Relaxed structures from a DFT study of Ni at the coincidence interface of Rh(111) with Ti-terminated TiN(111)

They can include metastable forms and reference structures, such as a clean host or a free molecule. Learned potentials proposed many of the starting structures, and made any amorphous part.

A periodic cell (N39NiRh95Ti52, net moment 1.2 μB), relaxed in r2SCAN with the first 42 atoms held:
187
Lattice="10.7495 0 0 -5.3747 9.3093 0 5.3747 -3.1031 22.6404" pbc="T T T"
N -0.007 6.211 18.443
N 8.236 -2.382 18.465
N 11.131 -1.672 18.489
N 14.062 -0.972 18.465
N 6.213 -0.243 18.474
N 9.096 0.505 18.489
N 11.999 1.18 18.489
N 4.157 1.887 18.52
N 7.029 2.67 18.52
N 9.928 3.368 18.465
N 2.043 4.051 18.474
N 4.915 4.766 18.52
N 7.847 5.515 18.474
Ti 10.742 0.004 19.644
Ti 12.8 -2.107 19.669
Ti 4.987 -1.451 19.657
Ti 7.885 -0.723 19.669
Ti 2.906 0.68 19.663
Ti 5.868 1.402 19.665
Ti 8.7 2.19 19.663
Ti 11.541 2.843 19.669
Ti 3.639 3.527 19.665
Ti 6.594 4.395 19.665
Ti 9.505 5.058 19.657
Ti 1.61 5.716 19.657
Ti 4.495 6.453 19.663
Rh 3.951 -0.752 21.787
Rh 6.628 -0.761 21.791
Rh 9.431 -0.79 21.755
Rh 12.085 -0.733 21.755
Rh 8.003 1.464 21.804
Rh 10.709 1.537 21.755
Rh 2.626 1.647 21.804
Rh 9.418 3.81 21.787
Rh 1.387 3.95 21.791
Rh 8.087 6.134 21.791
Rh -0.007 6.211 21.763
Rh 5.473 6.212 21.804
Rh 2.733 6.264 21.787
Rh 5.28 1.582 21.918
Rh 6.732 3.795 21.918
Rh 4.089 3.946 21.918
Rh -0.029 1.548 1.429
Rh 8.062 1.538 1.41
Rh 2.662 1.562 1.411
Rh 5.387 1.557 1.407
Rh -1.391 3.879 1.446
Rh 1.298 3.863 1.44
Rh 4.014 3.869 1.408
Rh 6.704 3.901 1.407
Rh 2.706 6.179 1.448
Rh 5.383 6.226 1.411
Rh -2.693 6.257 1.439
Rh 1.377 8.517 1.44
Rh 4.045 8.523 1.429
Rh -4.032 8.564 1.43
Rh -1.334 8.577 1.446
Rh -0.006 6.212 1.485
Rh 1.334 0.79 3.615
Rh 4.03 0.796 3.615
Rh 6.715 0.78 3.613
Rh 9.395 0.775 3.615
Rh -0.023 3.105 3.625
Rh 2.679 3.108 3.615
Rh 5.369 3.11 3.607
Rh 8.041 3.105 3.617
Rh -1.359 5.441 3.63
Rh 1.339 5.428 3.631
Rh 4.036 5.426 3.616
Rh 6.712 5.441 3.614
Rh -2.688 7.781 3.625
Rh 0.002 7.769 3.631
Rh 2.694 7.752 3.626
Rh 5.378 7.765 3.615
Rh 2.683 0.007 5.808
Rh 5.384 0.012 5.801
Rh 8.069 0.01 5.805
Rh 10.743 0.007 5.813
Rh 1.332 2.321 5.807
Rh 4.028 2.327 5.808
Rh 6.716 2.342 5.808
Rh 9.398 2.338 5.808
Rh 2.677 4.645 5.801
Rh -0.013 4.664 5.809
Rh 5.36 4.661 5.807
Rh 8.044 4.674 5.801
Rh -1.345 6.994 5.809
Rh 1.339 6.982 5.81
Rh 4.024 6.986 5.808
Rh 6.703 7 5.806
Ni -0.007 6.214 7.912
Rh 4.066 -0.755 7.973
Rh 6.747 -0.763 7.971
Rh 9.406 -0.786 8.011
Rh 12.098 -0.753 8.011
Rh 2.701 1.552 8.009
Rh 5.393 1.569 8
Rh 8.051 1.58 8.01
Rh 10.724 1.562 8.011
Rh 1.323 3.855 7.971
Rh 4.021 3.86 7.999
Rh 6.691 3.903 7.999
Rh 9.367 3.917 7.973
Rh 2.672 6.17 7.973
Rh 5.353 6.199 8.009
Rh 8.036 6.243 7.971
Rh 1.259 5.404 10.092
Rh -1.338 5.53 10.098
Rh 0.068 7.716 10.095
Rh 9.401 0.749 10.299
Rh 1.307 0.803 10.299
Rh 4.107 0.77 10.271
Rh 6.782 0.764 10.278
Rh -0.102 3.12 10.252
Rh 2.63 3.063 10.278
Rh 5.37 3.111 10.294
Rh 8.029 3.19 10.27
Rh 3.976 5.375 10.269
Rh 6.698 5.508 10.279
Rh 2.726 7.677 10.25
Rh -2.638 7.848 10.252
Rh 5.4 7.785 10.3
Ti 4.872 -1.385 12.371
Ti 7.831 -0.673 12.394
Ti 10.74 0.002 12.412
Ti 2.85 0.732 12.387
Ti 5.75 1.461 12.403
Ti 8.681 2.114 12.386
Ti 0.859 2.861 12.395
Ti 3.75 3.6 12.401
Ti 6.603 4.262 12.402
Ti 9.502 4.923 12.371
Ti 1.725 5.781 12.371
Ti 4.569 6.473 12.389
Ti 7.408 7.133 12.395
N 0.438 4.552 13.523
N -1.668 6.652 13.524
N 1.205 7.426 13.523
N 9.485 -1.173 13.567
N 12.388 -0.495 13.567
N 4.523 0.251 13.579
N 7.422 0.979 13.592
N 10.351 1.68 13.567
N 2.497 2.391 13.592
N 5.367 3.107 13.617
N 8.261 3.804 13.581
N 3.315 5.265 13.58
N 6.181 5.95 13.592
Ti -0.01 6.21 14.727
Ti 11.144 -1.674 14.79
Ti 3.292 -0.962 14.769
Ti 6.187 -0.23 14.768
Ti 9.088 0.495 14.79
Ti 11.992 1.19 14.791
Ti 4.133 1.907 14.785
Ti 7.023 2.639 14.786
Ti 9.926 3.345 14.769
Ti 2.067 4.066 14.768
Ti 4.944 4.775 14.786
Ti 7.846 5.485 14.77
Ti 2.881 6.938 14.769
N 12.803 -2.153 16.022
N 4.952 -1.432 16.009
N 7.843 -0.703 16.022
N 10.742 0.004 16.028
N 2.892 0.709 16.032
N 5.783 1.438 16.043
N 8.682 2.162 16.032
N 11.579 2.868 16.021
N 3.713 3.581 16.043
N 6.605 4.302 16.044
N 9.506 5.018 16.008
N 1.643 5.737 16.008
N 4.528 6.45 16.032
Ti 6.601 -1.899 17.27
Ti 9.491 -1.182 17.265
Ti 12.396 -0.487 17.266
Ti 4.547 0.236 17.285
Ti 7.445 0.969 17.283
Ti 10.34 1.682 17.266
Ti 2.476 2.378 17.283
Ti 5.368 3.108 17.315
Ti 8.265 3.834 17.284
Ti 0.415 4.543 17.27
Ti 3.29 5.253 17.285
Ti 6.182 5.975 17.283
Ti 9.087 6.679 17.269

A periodic cell (N39NiRh95Ti52, net moment 1.4 μB), relaxed in r2SCAN with the first 42 atoms held:
187
Lattice="10.7495 0 0 -5.3747 9.3093 0 5.3747 -3.1031 22.6404" pbc="T T T"
N -0.007 6.211 18.443
N 8.236 -2.382 18.465
N 11.131 -1.672 18.489
N 14.062 -0.972 18.465
N 6.213 -0.243 18.474
N 9.096 0.505 18.489
N 11.999 1.18 18.489
N 4.157 1.887 18.52
N 7.029 2.67 18.52
N 9.928 3.368 18.465
N 2.043 4.051 18.474
N 4.915 4.766 18.52
N 7.847 5.515 18.474
Ti 10.742 0.004 19.644
Ti 12.8 -2.107 19.669
Ti 4.987 -1.451 19.657
Ti 7.885 -0.723 19.669
Ti 2.906 0.68 19.663
Ti 5.868 1.402 19.665
Ti 8.7 2.19 19.663
Ti 11.541 2.843 19.669
Ti 3.639 3.527 19.665
Ti 6.594 4.395 19.665
Ti 9.505 5.058 19.657
Ti 1.61 5.716 19.657
Ti 4.495 6.453 19.663
Rh 3.951 -0.752 21.787
Rh 6.628 -0.761 21.791
Rh 9.431 -0.79 21.755
Rh 12.085 -0.733 21.755
Rh 8.003 1.464 21.804
Rh 10.709 1.537 21.755
Rh 2.626 1.647 21.804
Rh 9.418 3.81 21.787
Rh 1.387 3.95 21.791
Rh 8.087 6.134 21.791
Rh -0.007 6.211 21.763
Rh 5.473 6.212 21.804
Rh 2.733 6.264 21.787
Rh 5.28 1.582 21.918
Rh 6.732 3.795 21.918
Rh 4.089 3.946 21.918
Rh -0.026 1.545 1.424
Rh 8.066 1.537 1.41
Rh 2.666 1.561 1.411
Rh 5.391 1.557 1.407
Rh -1.387 3.877 1.446
Rh 1.301 3.861 1.442
Rh 4.018 3.867 1.407
Rh 6.707 3.9 1.407
Rh 2.709 6.178 1.447
Rh 5.383 6.225 1.417
Rh -2.687 6.255 1.445
Rh 1.381 8.515 1.44
Rh 4.051 8.524 1.424
Rh -4.031 8.567 1.429
Rh -1.329 8.577 1.446
Rh -0.002 6.212 1.482
Rh 1.341 0.79 3.619
Rh 4.035 0.796 3.616
Rh 6.721 0.779 3.613
Rh 9.402 0.775 3.616
Rh -0.015 3.102 3.624
Rh 2.683 3.107 3.616
Rh 5.374 3.108 3.608
Rh 8.048 3.103 3.617
Rh -1.354 5.438 3.629
Rh 1.346 5.423 3.628
Rh 4.041 5.425 3.618
Rh 6.718 5.439 3.614
Rh -2.684 7.782 3.621
Rh 0.009 7.77 3.628
Rh 2.701 7.752 3.622
Rh 5.383 7.765 3.617
Rh 2.69 0.009 5.809
Rh 5.392 0.012 5.802
Rh 8.079 0.01 5.807
Rh 10.754 0.009 5.815
Rh 1.342 2.332 5.822
Rh 4.033 2.327 5.808
Rh 6.724 2.34 5.807
Rh 9.409 2.337 5.811
Rh 0.001 4.649 5.805
Rh 2.68 4.638 5.809
Rh 5.366 4.66 5.805
Rh 8.051 4.671 5.8
Rh -1.345 6.995 5.795
Rh 1.357 6.981 5.795
Rh 4.034 6.981 5.807
Rh 6.709 6.998 5.808
Rh 0.007 6.205 7.935
Rh 4.076 -0.751 7.983
Rh 6.762 -0.767 7.977
Rh 9.419 -0.788 8.011
Rh 12.107 -0.751 8.012
Rh 2.709 1.558 8.006
Rh 5.399 1.566 7.999
Rh 8.063 1.577 8.01
Rh 10.743 1.572 8.013
Ni 1.33 3.835 7.957
Rh 4.022 3.854 7.993
Rh 6.698 3.898 7.996
Rh 9.379 3.907 7.979
Rh 2.683 6.153 7.973
Rh 5.363 6.194 8.007
Rh 8.044 6.243 7.974
Rh 1.294 5.328 10.092
Rh -1.349 5.515 10.144
Rh -0.096 3.103 10.242
Rh 2.631 3.062 10.242
Rh 0.102 7.722 10.153
Rh 9.407 0.737 10.302
Rh 1.316 0.802 10.303
Rh 4.122 0.762 10.273
Rh 6.795 0.76 10.266
Rh 5.378 3.103 10.297
Rh 8.033 3.181 10.265
Rh 3.986 5.364 10.262
Rh 6.707 5.505 10.267
Rh 2.747 7.664 10.253
Rh -2.631 7.848 10.253
Rh 5.412 7.78 10.299
Ti 4.864 -1.391 12.392
Ti 7.824 -0.671 12.39
Ti 10.738 0.002 12.412
Ti 2.848 0.73 12.386
Ti 5.745 1.459 12.402
Ti 8.681 2.115 12.384
Ti 0.86 2.868 12.387
Ti 3.745 3.598 12.389
Ti 6.601 4.261 12.4
Ti 9.504 4.929 12.395
Ti 1.71 5.799 12.367
Ti 4.564 6.474 12.386
Ti 7.405 7.131 12.394
N 0.44 4.556 13.527
N -1.675 6.65 13.538
N 1.2 7.431 13.535
N 9.482 -1.171 13.564
N 12.386 -0.495 13.567
N 4.519 0.253 13.585
N 7.419 0.98 13.59
N 10.351 1.682 13.563
N 2.495 2.392 13.584
N 5.362 3.107 13.611
N 8.258 3.802 13.582
N 3.307 5.269 13.571
N 6.177 5.95 13.589
Ti -0.01 6.21 14.739
Ti 11.141 -1.673 14.789
Ti 3.287 -0.96 14.774
Ti 6.185 -0.226 14.771
Ti 9.086 0.496 14.789
Ti 11.991 1.191 14.788
Ti 4.13 1.91 14.784
Ti 7.021 2.639 14.784
Ti 9.925 3.343 14.77
Ti 2.065 4.068 14.762
Ti 4.94 4.776 14.781
Ti 7.839 5.484 14.773
Ti 2.88 6.94 14.768
N 12.8 -2.153 16.023
N 4.95 -1.431 16.012
N 7.842 -0.702 16.022
N 10.74 0.005 16.027
N 2.889 0.711 16.032
N 5.781 1.44 16.043
N 8.68 2.162 16.032
N 11.579 2.869 16.02
N 3.711 3.583 16.041
N 6.6 4.302 16.043
N 9.504 5.017 16.011
N 1.643 5.737 16.009
N 4.526 6.45 16.03
Ti 6.601 -1.899 17.271
Ti 9.49 -1.181 17.265
Ti 12.394 -0.486 17.266
Ti 4.546 0.236 17.286
Ti 7.444 0.97 17.284
Ti 10.34 1.682 17.266
Ti 2.476 2.379 17.282
Ti 5.367 3.108 17.314
Ti 8.264 3.834 17.285
Ti 0.414 4.542 17.27
Ti 3.289 5.253 17.284
Ti 6.18 5.976 17.282
Ti 9.086 6.679 17.271

A periodic cell (N39NiRh95Ti52, net moment 1.4 μB), relaxed in r2SCAN with the first 42 atoms held:
187
Lattice="10.7495 0 0 -5.3747 9.3093 0 5.3747 -3.1031 22.6404" pbc="T T T"
N -0.007 6.211 18.443
N 8.236 -2.382 18.465
N 11.131 -1.672 18.489
N 14.062 -0.972 18.465
N 6.213 -0.243 18.474
N 9.096 0.505 18.489
N 11.999 1.18 18.489
N 4.157 1.887 18.52
N 7.029 2.67 18.52
N 9.928 3.368 18.465
N 2.043 4.051 18.474
N 4.915 4.766 18.52
N 7.847 5.515 18.474
Ti 10.742 0.004 19.644
Ti 12.8 -2.107 19.669
Ti 4.987 -1.451 19.657
Ti 7.885 -0.723 19.669
Ti 2.906 0.68 19.663
Ti 5.868 1.402 19.665
Ti 8.7 2.19 19.663
Ti 11.541 2.843 19.669
Ti 3.639 3.527 19.665
Ti 6.594 4.395 19.665
Ti 9.505 5.058 19.657
Ti 1.61 5.716 19.657
Ti 4.495 6.453 19.663
Rh 3.951 -0.752 21.787
Rh 6.628 -0.761 21.791
Rh 9.431 -0.79 21.755
Rh 12.085 -0.733 21.755
Rh 8.003 1.464 21.804
Rh 10.709 1.537 21.755
Rh 2.626 1.647 21.804
Rh 9.418 3.81 21.787
Rh 1.387 3.95 21.791
Rh 8.087 6.134 21.791
Rh -0.007 6.211 21.763
Rh 5.473 6.212 21.804
Rh 2.733 6.264 21.787
Rh 5.28 1.582 21.918
Rh 6.732 3.795 21.918
Rh 4.089 3.946 21.918
Rh -0.029 1.542 1.429
Rh 8.057 1.535 1.415
Rh 2.659 1.559 1.412
Rh 5.383 1.554 1.407
Rh 1.295 3.859 1.44
Rh 4.011 3.865 1.407
Rh 6.7 3.899 1.407
Rh 2.702 6.176 1.448
Rh 5.379 6.224 1.411
Rh -2.697 6.255 1.439
Rh 1.374 8.513 1.439
Rh 4.044 8.521 1.423
Rh -4.039 8.563 1.424
Rh -1.338 8.575 1.449
Rh -1.392 3.88 1.452
Rh -0.009 6.21 1.482
Rh 1.331 0.784 3.62
Rh 4.025 0.791 3.618
Rh 6.71 0.776 3.613
Rh 9.39 0.771 3.615
Rh -0.028 3.098 3.622
Rh 2.674 3.103 3.616
Rh 5.363 3.104 3.608
Rh 8.035 3.101 3.617
Rh -1.367 5.438 3.63
Rh 1.335 5.422 3.629
Rh 4.03 5.422 3.616
Rh 6.705 5.437 3.613
Rh 2.689 7.749 3.622
Rh -2.695 7.779 3.622
Rh -0.004 7.77 3.629
Rh 5.372 7.761 3.616
Rh 2.685 -0.001 5.821
Rh 5.367 0.003 5.815
Rh 8.059 0.007 5.804
Rh 10.737 0.003 5.813
Rh 1.326 2.313 5.809
Rh 4.02 2.317 5.81
Rh 6.707 2.332 5.807
Rh 9.388 2.331 5.81
Rh -0.025 4.65 5.795
Rh 2.671 4.637 5.802
Rh 5.353 4.655 5.806
Rh 8.035 4.669 5.8
Rh -1.36 7.004 5.803
Rh 1.338 6.982 5.795
Rh 4.017 6.98 5.809
Rh 6.696 6.996 5.805
Rh -0.023 6.22 7.936
Ni 4.051 -0.752 7.964
Rh 6.735 -0.771 7.968
Rh 9.396 -0.79 8.012
Rh 12.092 -0.759 8.007
Rh 2.699 1.534 8.01
Rh 5.375 1.555 7.994
Rh 8.036 1.57 8.01
Rh 10.716 1.553 8.012
Rh 1.313 3.842 7.976
Rh 4.013 3.85 7.998
Rh 6.68 3.895 7.996
Rh 9.349 3.907 7.981
Rh 2.668 6.163 7.983
Rh 5.345 6.193 8.009
Rh 8.026 6.252 7.969
Rh 1.259 5.376 10.147
Rh -1.381 5.526 10.145
Rh 0.045 7.75 10.101
Rh -2.635 7.854 10.214
Rh 9.391 0.74 10.301
Rh 1.303 0.793 10.298
Rh 4.1 0.751 10.25
Rh 6.769 0.752 10.269
Rh -0.118 3.104 10.253
Rh 2.623 3.052 10.274
Rh 5.36 3.107 10.299
Rh 8.015 3.179 10.264
Rh 3.965 5.369 10.263
Rh 6.683 5.503 10.266
Rh 2.722 7.671 10.258
Rh 5.392 7.778 10.302
Ti 4.872 -1.392 12.376
Ti 7.834 -0.67 12.394
Ti 10.742 0.005 12.411
Ti 2.853 0.736 12.383
Ti 5.751 1.463 12.399
Ti 8.685 2.117 12.387
Ti 0.864 2.867 12.394
Ti 3.751 3.606 12.4
Ti 6.606 4.263 12.4
Ti 9.518 4.927 12.392
Ti 1.726 5.789 12.392
Ti 4.572 6.475 12.386
Ti 7.412 7.133 12.374
N 0.447 4.553 13.538
N -1.668 6.653 13.529
N 1.205 7.432 13.53
N 9.488 -1.171 13.566
N 12.391 -0.495 13.56
N 4.524 0.252 13.575
N 7.423 0.983 13.59
N 10.354 1.682 13.566
N 2.5 2.393 13.591
N 5.369 3.109 13.613
N 8.264 3.805 13.581
N 3.32 5.268 13.583
N 6.187 5.954 13.587
Ti -0.007 6.213 14.739
Ti 11.148 -1.673 14.785
Ti 3.292 -0.96 14.765
Ti 6.188 -0.226 14.768
Ti 9.091 0.497 14.789
Ti 11.995 1.191 14.788
Ti 4.134 1.909 14.782
Ti 7.025 2.641 14.786
Ti 9.929 3.344 14.774
Ti 2.071 4.066 14.771
Ti 4.947 4.777 14.784
Ti 7.846 5.488 14.767
Ti 2.886 6.941 14.773
N 12.804 -2.152 16.02
N 4.952 -1.43 16.009
N 7.844 -0.701 16.022
N 10.743 0.005 16.026
N 2.893 0.71 16.03
N 5.784 1.44 16.043
N 8.683 2.162 16.033
N 11.581 2.868 16.023
N 3.716 3.582 16.043
N 6.606 4.303 16.043
N 9.506 5.018 16.011
N 1.646 5.738 16.012
N 4.531 6.452 16.032
Ti 6.602 -1.898 17.271
Ti 9.492 -1.181 17.265
Ti 12.396 -0.486 17.265
Ti 4.548 0.236 17.284
Ti 7.446 0.97 17.283
Ti 10.341 1.682 17.266
Ti 2.477 2.378 17.283
Ti 5.369 3.108 17.314
Ti 8.265 3.835 17.285
Ti 0.415 4.543 17.272
Ti 3.291 5.254 17.286
Ti 6.182 5.976 17.282
Ti 9.087 6.68 17.269

A periodic cell (N39NiRh95Ti52), relaxed in r2SCAN with the first 42 atoms held:
187
Lattice="10.7495 0 0 -5.3747 9.3093 0 5.3747 -3.1031 22.6404" pbc="T T T"
N -0.007 6.211 18.443
N 8.236 -2.382 18.465
N 11.131 -1.672 18.489
N 14.062 -0.972 18.465
N 6.213 -0.243 18.474
N 9.096 0.505 18.489
N 11.999 1.18 18.489
N 4.157 1.887 18.52
N 7.029 2.67 18.52
N 9.928 3.368 18.465
N 2.043 4.051 18.474
N 4.915 4.766 18.52
N 7.847 5.515 18.474
Ti 10.742 0.004 19.644
Ti 12.8 -2.107 19.669
Ti 4.987 -1.451 19.657
Ti 7.885 -0.723 19.669
Ti 2.906 0.68 19.663
Ti 5.868 1.402 19.665
Ti 8.7 2.19 19.663
Ti 11.541 2.843 19.669
Ti 3.639 3.527 19.665
Ti 6.594 4.395 19.665
Ti 9.505 5.058 19.657
Ti 1.61 5.716 19.657
Ti 4.495 6.453 19.663
Rh 3.951 -0.752 21.787
Rh 6.628 -0.761 21.791
Rh 9.431 -0.79 21.755
Rh 12.085 -0.733 21.755
Rh 8.003 1.464 21.804
Rh 10.709 1.537 21.755
Rh 2.626 1.647 21.804
Rh 9.418 3.81 21.787
Rh 1.387 3.95 21.791
Rh 8.087 6.134 21.791
Rh -0.007 6.211 21.763
Rh 5.473 6.212 21.804
Rh 2.733 6.264 21.787
Rh 5.28 1.582 21.918
Rh 6.732 3.795 21.918
Rh 4.089 3.946 21.918
Rh 8.076 1.548 1.412
Rh -0.015 1.556 1.426
Rh 2.676 1.573 1.412
Rh 5.402 1.568 1.407
Rh -1.378 3.889 1.449
Rh 1.311 3.873 1.441
Rh 4.028 3.88 1.408
Rh 6.717 3.912 1.408
Rh 2.719 6.191 1.448
Rh 5.396 6.239 1.413
Rh -2.68 6.268 1.442
Rh 1.391 8.527 1.44
Rh 4.062 8.536 1.426
Rh -4.02 8.578 1.425
Rh -1.319 8.588 1.446
Rh 0.007 6.223 1.482
Rh 1.358 0.808 3.619
Rh 4.051 0.814 3.616
Rh 6.737 0.798 3.614
Rh 9.419 0.794 3.617
Rh -0.001 3.121 3.622
Rh 2.701 3.125 3.614
Rh 5.39 3.127 3.609
Rh 8.063 3.123 3.618
Rh 1.362 5.444 3.628
Rh 4.059 5.445 3.615
Rh -1.339 5.458 3.629
Rh 6.734 5.459 3.616
Rh -2.668 7.8 3.627
Rh 0.024 7.79 3.628
Rh 2.719 7.772 3.621
Rh 5.401 7.783 3.621
Rh 2.714 0.034 5.814
Rh 5.413 0.037 5.805
Rh 8.102 0.037 5.805
Rh 10.777 0.034 5.816
Rh 1.363 2.349 5.81
Rh 4.055 2.351 5.809
Rh 6.744 2.365 5.808
Rh 9.427 2.364 5.811
Rh 0.016 4.682 5.796
Rh 2.709 4.669 5.799
Rh 5.389 4.684 5.809
Rh 8.071 4.697 5.805
Rh -1.321 7.024 5.8
Rh 1.38 7.013 5.792
Rh 4.06 7.009 5.807
Rh 6.735 7.022 5.814
Rh 0.042 6.247 7.946
Rh 9.45 -0.751 8.011
Rh 4.104 -0.719 7.993
Rh 6.792 -0.728 7.977
Rh 12.136 -0.723 8.018
Rh 2.731 1.588 8.017
Rh 5.425 1.598 8.001
Rh 8.089 1.613 8.009
Rh 10.76 1.598 8.018
Rh 1.351 3.898 7.985
Rh 4.056 3.889 8
Rh 6.728 3.928 7.999
Rh 9.4 3.948 7.987
Rh 2.721 6.205 7.971
Rh 5.395 6.226 8.014
Rh 8.08 6.273 7.99
Ni 1.358 5.439 10.017
Rh -1.269 5.572 10.171
Rh 2.785 7.702 10.237
Rh 0.164 7.76 10.163
Rh 1.35 0.843 10.307
Rh 4.142 0.808 10.278
Rh 6.834 0.812 10.271
Rh 9.451 0.791 10.3
Rh 2.646 3.132 10.269
Rh 5.406 3.142 10.298
Rh -0.04 3.188 10.256
Rh 8.08 3.238 10.27
Rh 4.003 5.407 10.253
Rh 6.747 5.541 10.28
Rh 5.448 7.815 10.304
Rh -2.596 7.886 10.27
Ti 1.682 5.765 12.324
Ti 4.854 -1.417 12.392
Ti 7.802 -0.683 12.384
Ti 10.732 -0.009 12.415
Ti 2.846 0.716 12.393
Ti 5.738 1.451 12.404
Ti 8.664 2.103 12.385
Ti 0.85 2.836 12.403
Ti 3.742 3.597 12.397
Ti 6.596 4.258 12.404
Ti 9.48 4.908 12.397
Ti 4.552 6.471 12.384
Ti 7.4 7.127 12.399
N 0.427 4.537 13.515
N -1.685 6.636 13.546
N 1.194 7.406 13.523
N 9.468 -1.178 13.561
N 12.38 -0.502 13.571
N 4.515 0.238 13.584
N 7.409 0.968 13.593
N 10.337 1.669 13.571
N 2.493 2.382 13.589
N 5.357 3.099 13.615
N 8.244 3.789 13.595
N 3.289 5.264 13.555
N 6.167 5.946 13.59
Ti -0.015 6.195 14.734
Ti 11.134 -1.68 14.79
Ti 3.282 -0.968 14.778
Ti 6.179 -0.241 14.766
Ti 9.078 0.487 14.787
Ti 11.985 1.182 14.793
Ti 4.125 1.9 14.786
Ti 7.012 2.629 14.787
Ti 9.917 3.335 14.771
Ti 2.057 4.062 14.759
Ti 4.931 4.771 14.78
Ti 7.829 5.477 14.778
Ti 2.866 6.928 14.755
N 12.795 -2.158 16.025
N 4.947 -1.439 16.012
N 7.837 -0.71 16.02
N 10.735 -0.001 16.028
N 2.886 0.706 16.034
N 5.777 1.431 16.043
N 8.675 2.156 16.034
N 11.575 2.865 16.021
N 3.706 3.578 16.04
N 6.593 4.297 16.044
N 9.499 5.011 16.013
N 1.638 5.731 16.004
N 4.519 6.446 16.028
Ti 6.599 -1.901 17.269
Ti 9.487 -1.185 17.265
Ti 12.392 -0.489 17.267
Ti 4.545 0.233 17.286
Ti 7.442 0.966 17.284
Ti 10.337 1.679 17.266
Ti 2.474 2.377 17.282
Ti 5.365 3.107 17.314
Ti 8.262 3.831 17.285
Ti 0.412 4.539 17.271
Ti 3.287 5.252 17.282
Ti 6.177 5.973 17.284
Ti 9.085 6.676 17.272
